Relaxed point defects in Ba3Pt4Au11 (P-62m)

Each is one defect in a periodic cell, named by the atoms that it adds and removes. Nearby atoms may have rearranged, and its site needn't be the most stable one. Unless it was free, the lattice is the bulk crystal's, which may come from another functional.

One Pt vacancy (Au33Ba9Pt11), relaxed in r2SCAN:
53
Lattice="-9.9611 0 0 4.9806 -8.6266 0 0 0 13.4055" pbc="T T T"
Ba -3.322 -5.869 0
Au -0.005 -5.776 0
Pt -6.642 -5.733 0
Au -4.986 -2.851 0
Pt -1.661 -2.893 0
Ba -8.302 -2.758 0
Pt -9.936 0 0
Ba -3.263 0 0
Au -5.793 -7.184 2.227
Au -0.836 -7.233 2.225
Au 1.667 -5.75 2.227
Au -5.842 -4.299 2.227
Au -0.861 -4.328 2.227
Au -3.313 -2.877 2.227
Au -5.816 -1.393 2.225
Au -0.813 -1.442 2.227
Au -8.277 0 2.238
Ba -3.35 -5.827 4.467
Au 0.019 -5.716 4.471
Pt 3.314 -5.74 4.458
Au -4.962 -2.911 4.471
Pt -1.667 -2.886 4.458
Ba -8.331 -2.8 4.467
Pt -6.625 0 4.463
Ba -3.265 0 4.463
Pt -0.046 0 4.476
Au -5.808 -7.178 6.703
Au -0.821 -7.206 6.703
Au 1.676 -5.751 6.703
Au -5.849 -4.312 6.703
Au -0.869 -4.315 6.703
Au -3.305 -2.876 6.703
Au -5.801 -1.421 6.703
Au -0.827 -1.448 6.703
Au -8.303 0 6.703
Ba -3.35 -5.827 8.939
Au 0.019 -5.716 8.934
Pt 3.314 -5.74 8.948
Au -4.962 -2.911 8.934
Pt -1.667 -2.886 8.948
Ba -8.331 -2.8 8.939
Pt -6.625 0 8.942
Ba -3.265 0 8.943
Pt -0.046 0 8.93
Au -5.793 -7.184 11.178
Au -0.836 -7.233 11.181
Au 1.667 -5.75 11.178
Au -5.842 -4.299 11.179
Au -0.861 -4.328 11.179
Au -3.313 -2.877 11.178
Au -5.816 -1.393 11.181
Au -0.813 -1.442 11.178
Au -8.277 0 11.167
